Relaxed structures: Ag2HgO4

One point defect at a time was put into Ag2HgO4: O vacancy; Ag vacancy; O interstitial. The perfect cell has 28 atoms. Its lattice was held, and the atoms relaxed.

Ag2HgO4 (I41/a), relaxed in r2SCAN:
{"group": "I4_1/a", "origin": 2, "cell": {"a": 5.952, "c": 10.135}, "sites": [["Ag", "8c", 0, 0, 0], ["Hg", "4b", 0, 0.25, 0.625], ["O", "16f", 0.1528, 0.4561, 0.8262]]}

A neutral O vacancy in Ag2HgO4 (I41/a), 28-atom cell, relaxed in r2SCAN:
27
Lattice="2.9761 -2.9761 -5.0676 -2.9761 2.9761 -5.0676 5.9522 5.9522 0" pbc="T T T"
Ag 5.941 4.437 -8.834
O 1.817 2.046 -8.18
O 4.187 3.867 -8.08
Hg 2.914 0.063 -7.687
Hg 3.073 5.995 -7.579
O -0.89 1.357 -7.115
O 6.818 4.691 -7.068
Ag 1.477 2.955 -6.383
Ag 4.455 2.916 -6.336
Ag -1.552 3.134 -6.145
O 3.897 4.677 -5.568
O 2.112 7.153 -5.565
O 2.01 1.197 -5.534
Hg 0.055 5.954 -5.106
Hg 5.917 5.967 -5.14
O 4.699 1.925 -4.607
O 7.184 3.849 -4.608
O 1.227 3.9 -4.633
O -1.235 2.034 -4.498
Ag 3.039 -1.554 -3.918
Ag 2.926 1.492 -3.756
Ag 2.986 4.437 -3.818
O 4.741 5.005 -3.05
O 1.171 1.172 -2.824
O 3.906 1.76 -2.043
O 2.076 4.158 -2.05
Ag 4.478 5.917 -1.281

A neutral O vacancy in Ag2HgO4 (I41/a), 28-atom cell, relaxed in PBEsol:
27
Lattice="2.9635 -2.9635 -5.0512 -2.9635 2.9635 -5.0512 5.927 5.927 0" pbc="T T T"
Ag 5.916 4.421 -8.807
O 1.813 2.021 -8.14
O 4.162 3.874 -8.047
Hg 2.901 0.061 -7.669
Hg 3.063 5.972 -7.549
O -0.901 1.36 -7.099
O 6.811 4.678 -7.056
Ag 1.469 2.943 -6.358
Ag 4.433 2.904 -6.318
Ag -1.538 3.122 -6.114
O 1.975 1.19 -5.499
O 3.899 4.663 -5.542
O 2.087 7.119 -5.54
Hg 5.893 5.932 -5.141
O 4.679 1.895 -4.607
O 1.213 3.902 -4.622
O 7.155 3.855 -4.6
O -1.22 2.004 -4.493
Ag 3.03 -1.545 -3.906
Ag 2.972 4.42 -3.805
Ag 2.915 1.483 -3.741
O 4.726 4.964 -3.03
O 1.173 1.18 -2.787
O 2.044 4.135 -2.054
O 3.918 1.758 -2.047
Ag 4.464 5.893 -1.276
Hg 3.004 2.955 -0.051

A neutral Ag vacancy in Ag2HgO4 (I41/a), 28-atom cell, spin-polarized, relaxed in r2SCAN:
27
Lattice="2.9761 -2.9761 -5.0676 -2.9761 2.9761 -5.0676 5.9522 5.9522 0" pbc="T T T"
Ag 5.949 4.566 -8.838
O 1.927 1.956 -8.079
O 4.22 3.949 -8.062
O -1.137 1.195 -7.056
O 6.905 4.799 -7.103
Ag 1.542 2.912 -6.394
Ag 4.464 2.976 -6.335
Ag 7.386 3.04 -6.275
O 4.113 -1.195 -5.613
O 2.023 1.153 -5.566
O 3.929 4.726 -5.527
O 1.976 7.234 -5.482
Hg 0.015 5.905 -5.031
Hg 5.93 5.955 -5.018
O 4.708 2.003 -4.607
O -1.202 2.058 -4.574
O 1.266 3.845 -4.635
O 7.001 3.996 -4.59
Ag 2.98 1.387 -3.831
Ag 2.976 4.464 -3.801
O 1.202 0.918 -3.028
O 4.687 5.084 -2.967
Hg 0.022 2.974 -2.584
Hg 5.937 3.023 -2.571
O 3.977 1.695 -2.12
O 2.023 4.202 -2.074
Ag 1.488 0 -1.267

A neutral Ag vacancy in Ag2HgO4 (I41/a), 28-atom cell, spin-polarized, relaxed in PBEsol:
27
Lattice="2.9635 -2.9635 -5.0512 -2.9635 2.9635 -5.0512 5.927 5.927 0" pbc="T T T"
Ag 5.919 4.537 -8.813
O 1.95 1.949 -8.046
O 4.193 3.945 -8.029
O 6.892 4.777 -7.096
O -1.134 1.168 -7.014
Ag 1.551 2.903 -6.375
Ag 4.445 2.963 -6.314
Ag 7.34 3.024 -6.253
O 1.999 1.15 -5.532
O 3.907 4.708 -5.51
O 1.929 7.194 -5.45
Hg -0.002 5.87 -5.016
Hg 5.898 5.929 -5.023
O -1.2 2.043 -4.561
O 4.698 1.982 -4.599
O 1.252 3.856 -4.631
O 6.94 3.978 -4.582
Ag 2.972 1.39 -3.815
Ag 2.963 4.445 -3.788
O 1.2 0.921 -3.016
O 4.675 5.034 -2.946
Hg 0.029 2.962 -2.554
Hg 5.929 3.02 -2.561
O 3.998 1.697 -2.127
O 2.02 4.182 -2.067
Ag 1.482 0 -1.263
O 1.134 1.796 -0.563

A neutral O interstitial in Ag2HgO4 (I41/a), 28-atom cell, relaxed in r2SCAN:
29
Lattice="2.9761 -2.9761 -5.0676 -2.9761 2.9761 -5.0676 5.9522 5.9522 0" pbc="T T T"
O 4.348 4.588 -8.172
O 1.722 1.945 -8.053
O 3.958 3.311 -7.978
O -0.917 1.194 -7.142
O 6.954 4.81 -7.147
Ag -1.427 2.936 -6.36
Ag 7.453 3.052 -6.366
Ag 1.531 2.877 -6.28
Ag 4.496 2.758 -6.15
O 3.894 -1.293 -5.564
O 2.12 7.249 -5.607
O 2.231 1.171 -5.538
O 3.871 4.574 -5.515
Hg 5.984 5.915 -5.157
Hg -0.006 5.793 -5.117
O -0.993 1.97 -4.665
O 7.153 3.981 -4.633
O 1.282 3.798 -4.513
O 4.862 1.938 -4.37
Ag 3.163 7.569 -3.898
Ag 2.96 -1.509 -3.815
Ag 3.038 1.418 -3.728
Ag 3.006 4.424 -3.747
O 4.724 5.148 -3.059
O 1.248 0.879 -3.032
Hg 0.086 2.941 -2.522
Hg 5.795 3.131 -2.422
O 3.871 1.646 -1.936
O 2.171 4.05 -1.941

A neutral O interstitial in Ag2HgO4 (I41/a), 28-atom cell, relaxed in PBEsol:
29
Lattice="2.9635 -2.9635 -5.0512 -2.9635 2.9635 -5.0512 5.927 5.927 0" pbc="T T T"
O 4.322 4.569 -8.149
O 1.724 1.922 -8.02
O 3.928 3.304 -7.942
O -0.926 1.185 -7.121
O 6.932 4.793 -7.126
Ag -1.42 2.927 -6.337
Ag 1.527 2.864 -6.259
Ag 7.419 3.039 -6.343
Ag 4.477 2.742 -6.126
O 2.086 7.209 -5.584
O 3.888 -1.279 -5.539
O 2.202 1.156 -5.512
O 3.877 4.561 -5.492
Hg 0.002 5.767 -5.114
Hg 5.959 5.89 -5.144
O -0.982 1.956 -4.653
O 7.121 3.972 -4.617
O 1.273 3.797 -4.507
O 4.853 1.907 -4.36
Ag 3.148 7.538 -3.89
Ag 2.95 -1.503 -3.799
Ag 3.029 1.409 -3.716
Ag 2.994 4.407 -3.737
O 1.239 0.893 -3.014
O 4.707 5.124 -3.046
Hg 0.083 2.928 -2.513
Hg 5.772 3.125 -2.415
O 3.879 1.645 -1.938
O 2.144 4.025 -1.948
